Relaxed structures: Cmcm YGe3(010) on Fm-3m La(110)

4 cells of YGe3(010) on 3 of La(110), with [001] along [1-10]; the film is strained by −1.4% and −4.4% in the plane and +1.9% along its normal. The learned potential PET-MAD placed the film on the substrate, for up to three pairs of terminations. DFT then relaxed up to 6 Å on each side of the interface, with the rest of the substrate held and the rest of the film rigid, and the same atoms of each slab alone.

The strained slab of Cmcm YGe3(010) alone (48 Ge and 16 Y atoms), relaxed in r2SCAN+rVV10:
64
Lattice="3.7156 0 0 0 15.7641 0 0 0 34.56" pbc="T T F"
Ge 0.874 8.935 6.679
Ge 2.731 4.132 8.04
Ge 0.873 14.252 8.158
Ge 0.873 10.575 8.499
Ge 2.731 8.651 8.556
Ge 2.731 12.665 8.753
Ge 0.873 5.062 9.218
Ge 0.874 0.677 9.263
Y 2.731 2.643 10.744
Y 2.731 6.638 10.886
Y 2.731 10.549 10.924
Y 2.731 14.5 10.98
Ge 0.873 0.748 11.949
Ge 0.873 4.599 11.931
Ge 0.873 8.583 11.931
Ge 0.873 12.525 11.93
Ge 2.731 0.677 13.528
Ge 2.731 4.618 13.528
Ge 2.731 8.559 13.528
Ge 2.731 12.5 13.528
Y 0.874 2.647 14.551
Y 0.874 6.588 14.551
Y 0.874 10.529 14.551
Y 0.874 14.47 14.551
Ge 0.875 0.677 16.828
Ge 0.875 4.619 16.828
Ge 0.875 8.56 16.828
Ge 0.875 12.501 16.828
Ge 2.732 2.649 16.881
Ge 2.732 6.59 16.881
Ge 2.732 10.531 16.881
Ge 2.732 14.472 16.881
Ge 0.874 0.679 19.303
Ge 0.874 4.62 19.303
Ge 0.874 8.561 19.303
Ge 0.874 12.502 19.303
Ge 2.733 2.647 19.357
Ge 2.733 6.588 19.357
Ge 2.733 10.53 19.357
Ge 2.733 14.471 19.357
Y 2.731 0.677 21.633
Y 2.731 4.618 21.633
Y 2.731 8.559 21.633
Y 2.731 12.5 21.633
Ge 0.873 2.647 22.657
Ge 0.873 6.588 22.657
Ge 0.873 10.529 22.657
Ge 0.873 14.47 22.657
Ge 2.731 2.643 24.254
Ge 2.731 6.584 24.254
Ge 2.731 10.525 24.254
Ge 2.731 14.466 24.254
Y 0.873 0.673 25.238
Y 0.873 4.614 25.238
Y 0.873 8.555 25.238
Y 0.873 12.496 25.238
Ge 0.89 2.648 27.722
Ge 0.89 6.59 27.722
Ge 0.89 10.531 27.722
Ge 0.89 14.472 27.722
Ge 2.734 0.672 27.766
Ge 2.734 4.613 27.766
Ge 2.734 8.554 27.766
Ge 2.734 12.495 27.766

The interface (48 Ge, 21 La and 16 Y atoms), relaxed in r2SCAN+rVV10:
85
Lattice="3.7156 0 0 0 15.7641 0 0 0 44.8" pbc="T T F"
La 3.709 5.223 6.514
La 3.709 10.478 6.514
La 3.709 15.733 6.514
La 1.843 2.608 8.139
La 1.843 7.863 8.139
La 1.843 13.117 8.139
La 0.002 0.001 9.999
La 0.002 5.256 9.999
La 0.002 10.511 9.999
La 1.858 2.627 11.863
La 1.858 7.882 11.863
La 1.858 13.137 11.863
La 3.604 11.002 13.806
La 3.055 15.204 14.038
La 3.396 5.099 14.069
La 0.753 7.977 14.637
La 0.948 2.158 14.972
La 0.737 13.057 16.818
La 2.401 9.845 17.159
La 2.186 5.843 17.362
Ge 0.347 3.32 17.629
La 2.503 0.586 18.055
Ge 2.222 3.468 19.383
Ge 2.412 12.258 19.352
Ge 0.505 10.194 19.535
Ge 0.546 14.053 19.536
Ge 0.44 6.443 19.641
Ge 2.32 8.164 19.639
Ge 0.801 1.342 20.249
Ge 2.308 4.313 21.828
Ge 2.357 12.203 21.94
Ge 2.386 0.386 22.031
Ge 0.477 10.271 22.015
Ge 0.482 14.249 21.989
Ge 0.44 6.18 22.056
Ge 2.313 8.294 22.109
Ge 0.404 2.586 22.246
Y 2.307 2.356 24.373
Y 2.307 6.297 24.373
Y 2.307 10.238 24.373
Y 2.307 14.179 24.373
Ge 0.449 0.385 25.398
Ge 0.449 4.326 25.398
Ge 0.449 8.267 25.398
Ge 0.449 12.208 25.398
Ge 2.307 0.385 26.996
Ge 2.307 4.326 26.996
Ge 2.307 8.267 26.996
Ge 2.307 12.208 26.996
Y 0.45 2.356 28.02
Y 0.45 6.297 28.02
Y 0.45 10.238 28.02
Y 0.45 14.179 28.02
Ge 0.451 0.386 30.297
Ge 0.451 4.327 30.297
Ge 0.451 8.268 30.297
Ge 0.451 12.209 30.297
Ge 2.307 2.358 30.35
Ge 2.307 6.299 30.35
Ge 2.307 10.24 30.35
Ge 2.307 14.181 30.35
Ge 0.45 0.387 32.772
Ge 2.309 2.356 32.825
Ge 0.45 4.328 32.772
Ge 2.309 6.297 32.825
Ge 0.45 8.269 32.772
Ge 2.309 10.238 32.825
Ge 0.45 12.21 32.772
Ge 2.309 14.179 32.825
Y 2.307 0.384 35.078
Y 2.307 4.325 35.078
Y 2.307 8.266 35.078
Y 2.307 12.207 35.078
Ge 0.449 2.356 36.108
Ge 0.449 6.297 36.108
Ge 0.449 10.238 36.108
Ge 0.449 14.179 36.108
Ge 2.305 2.357 37.794
Ge 2.305 6.298 37.794
Ge 2.305 10.239 37.794
Ge 2.305 14.18 37.794
Y 0.446 0.389 38.427
Y 0.446 4.33 38.427
Y 0.446 8.271 38.427
Y 0.446 12.211 38.427

The strained slab of Cmcm YGe3(010) alone (48 Ge and 16 Y atoms), relaxed in r2SCAN+rVV10:
64
Lattice="3.7156 0 0 0 15.7641 0 0 0 32" pbc="T T F"
Ge 0.4 2.306 6.527
Ge 0.4 6.247 6.527
Ge 0.4 10.188 6.527
Ge 0.4 14.129 6.527
Ge 2.257 0.336 6.551
Ge 2.257 4.277 6.551
Ge 2.257 8.218 6.551
Ge 2.257 12.159 6.551
Ge 0.398 2.306 9.031
Ge 0.398 6.247 9.031
Ge 0.398 10.188 9.031
Ge 0.398 14.129 9.031
Ge 2.256 0.336 9.072
Ge 2.256 4.277 9.072
Ge 2.256 8.218 9.072
Ge 2.256 12.159 9.072
Y 2.256 2.307 11.392
Y 2.256 6.248 11.392
Y 2.256 10.189 11.392
Y 2.256 14.13 11.392
Ge 0.398 0.336 12.416
Ge 0.398 4.277 12.416
Ge 0.398 8.218 12.416
Ge 0.398 12.159 12.416
Ge 2.256 0.336 14.015
Ge 2.256 4.277 14.015
Ge 2.256 8.218 14.015
Ge 2.256 12.159 14.015
Y 0.399 2.306 15.039
Y 0.399 6.247 15.039
Y 0.399 10.188 15.039
Y 0.399 14.13 15.039
Ge 0.4 0.337 17.315
Ge 0.4 4.278 17.315
Ge 0.4 8.219 17.315
Ge 0.4 12.16 17.315
Ge 2.256 2.308 17.369
Ge 2.256 6.25 17.369
Ge 2.256 10.191 17.369
Ge 2.256 14.132 17.369
Ge 0.399 0.338 19.79
Ge 2.258 2.307 19.844
Ge 0.399 4.279 19.79
Ge 2.258 6.248 19.844
Ge 0.399 8.22 19.79
Ge 2.258 10.189 19.844
Ge 0.399 12.161 19.79
Ge 2.258 14.13 19.844
Y 2.256 0.335 22.096
Y 2.256 4.276 22.096
Y 2.256 8.217 22.096
Y 2.256 12.158 22.096
Ge 0.398 2.306 23.126
Ge 0.398 6.247 23.126
Ge 0.398 10.188 23.126
Ge 0.398 14.129 23.126
Ge 2.254 2.307 24.812
Ge 2.254 6.248 24.812
Ge 2.254 10.189 24.812
Ge 2.254 14.13 24.812
Y 0.395 0.339 25.445
Y 0.395 4.28 25.445
Y 0.395 8.221 25.445
Y 0.395 12.162 25.445

The interface (48 Ge, 21 La and 16 Y atoms), relaxed in r2SCAN+rVV10:
85
Lattice="3.7156 0 0 0 15.7641 0 0 0 46.08" pbc="T T F"
La 3.709 5.223 7.115
La 3.709 10.478 7.115
La 3.709 15.733 7.115
La 1.843 2.608 8.74
La 1.843 7.863 8.74
La 1.843 13.117 8.74
La 0.002 0.001 10.601
La 0.002 5.256 10.601
La 0.002 10.511 10.601
La 1.858 2.627 12.464
La 1.858 7.882 12.464
La 1.858 13.137 12.464
La 0.02 5.25 13.864
La 3.714 10.956 14.487
La 3.714 15.317 14.484
La 3.554 2.825 15.886
La 3.555 7.681 15.879
La 1.742 5.248 17.447
La 1.865 13.13 17.356
La 1.728 0.748 17.502
La 1.728 9.744 17.503
Y 3.616 3.216 19.863
Y 3.616 7.274 19.864
Y 3.619 11.203 20.13
Y 3.619 15.051 20.129
Ge 1.759 5.245 20.671
Ge 1.759 1.303 20.826
Ge 1.759 9.187 20.826
Ge 1.765 13.127 20.921
Ge 3.616 5.244 22.313
Ge 3.617 1.338 22.459
Ge 3.617 9.15 22.46
Ge 3.622 13.127 22.563
Y 1.76 3.311 23.464
Y 1.76 7.178 23.464
Y 1.762 11.127 23.504
Y 1.762 15.127 23.504
Ge 1.762 1.303 25.747
Ge 1.762 5.244 25.747
Ge 1.762 9.185 25.747
Ge 1.762 13.126 25.747
Ge 3.619 3.275 25.8
Ge 3.619 7.216 25.8
Ge 3.619 11.157 25.8
Ge 3.619 15.098 25.8
Ge 1.762 1.304 28.222
Ge 1.762 5.245 28.222
Ge 1.762 9.187 28.222
Ge 1.762 13.128 28.222
Ge 3.62 3.273 28.275
Ge 3.62 7.214 28.275
Ge 3.62 11.155 28.275
Ge 3.62 15.096 28.275
Y 3.618 1.303 30.551
Y 3.618 5.244 30.551
Y 3.618 9.185 30.551
Y 3.618 13.126 30.551
Ge 1.76 3.273 31.576
Ge 1.76 7.214 31.576
Ge 1.76 11.155 31.576
Ge 1.76 15.096 31.576
Ge 3.618 3.273 33.174
Ge 3.618 7.214 33.174
Ge 3.618 11.155 33.174
Ge 3.618 15.096 33.174
Y 1.761 1.302 34.198
Y 1.761 5.244 34.198
Y 1.761 9.184 34.198
Y 1.761 13.126 34.198
Ge 3.62 1.307 36.547
Ge 1.758 3.272 36.487
Ge 3.62 5.248 36.547
Ge 1.758 7.214 36.487
Ge 3.62 9.189 36.547
Ge 1.758 11.155 36.487
Ge 3.62 13.13 36.547
Ge 1.758 15.095 36.487
Ge 3.62 1.299 39.038
Ge 1.767 3.27 38.994
Ge 3.62 5.24 39.038
Ge 1.767 7.211 38.994
Ge 3.62 9.181 39.038
Ge 1.767 11.152 38.994
Ge 3.62 13.122 39.038
Ge 1.767 15.093 38.994

The strained slab of Cmcm YGe3(010) alone (48 Ge and 16 Y atoms), relaxed in r2SCAN+rVV10:
64
Lattice="3.7156 0 0 0 15.7641 0 0 0 32" pbc="T T F"
Y 3.62 3.271 6.505
Y 3.62 7.212 6.505
Y 3.62 11.153 6.505
Y 3.62 15.094 6.505
Ge 1.763 1.3 7.212
Ge 1.763 5.241 7.212
Ge 1.763 9.182 7.212
Ge 1.763 13.123 7.212
Ge 3.619 1.3 8.87
Ge 3.619 5.241 8.87
Ge 3.619 9.182 8.87
Ge 3.619 13.123 8.87
Y 1.762 3.271 9.906
Y 1.762 7.212 9.906
Y 1.762 11.153 9.906
Y 1.762 15.094 9.906
Ge 1.763 1.3 12.155
Ge 3.62 3.272 12.209
Ge 1.763 5.241 12.155
Ge 3.62 7.213 12.209
Ge 1.763 9.182 12.155
Ge 3.62 11.154 12.209
Ge 1.763 13.123 12.155
Ge 3.62 15.095 12.209
Ge 1.763 1.301 14.63
Ge 1.763 5.242 14.63
Ge 1.763 9.183 14.63
Ge 1.763 13.124 14.63
Ge 3.622 3.27 14.684
Ge 3.622 7.211 14.684
Ge 3.622 11.152 14.684
Ge 3.622 15.093 14.684
Y 3.619 1.299 16.96
Y 3.619 5.24 16.96
Y 3.619 9.181 16.96
Y 3.619 13.122 16.96
Ge 1.762 3.27 17.984
Ge 1.762 7.211 17.984
Ge 1.762 11.152 17.984
Ge 1.762 15.093 17.984
Ge 3.62 3.27 19.583
Ge 3.62 7.211 19.583
Ge 3.62 11.152 19.583
Ge 3.62 15.093 19.583
Y 1.762 1.299 20.607
Y 1.762 5.24 20.607
Y 1.762 9.181 20.607
Y 1.762 13.122 20.607
Ge 1.76 3.269 22.895
Ge 1.76 7.21 22.895
Ge 1.76 11.151 22.895
Ge 1.76 15.092 22.895
Ge 3.621 1.304 22.956
Ge 3.621 5.245 22.956
Ge 3.621 9.186 22.956
Ge 3.621 13.127 22.956
Ge 3.622 1.295 25.447
Ge 1.768 3.267 25.403
Ge 3.622 5.236 25.447
Ge 1.768 7.208 25.403
Ge 3.622 9.177 25.447
Ge 1.768 11.149 25.403
Ge 3.622 13.118 25.447
Ge 1.768 15.09 25.403
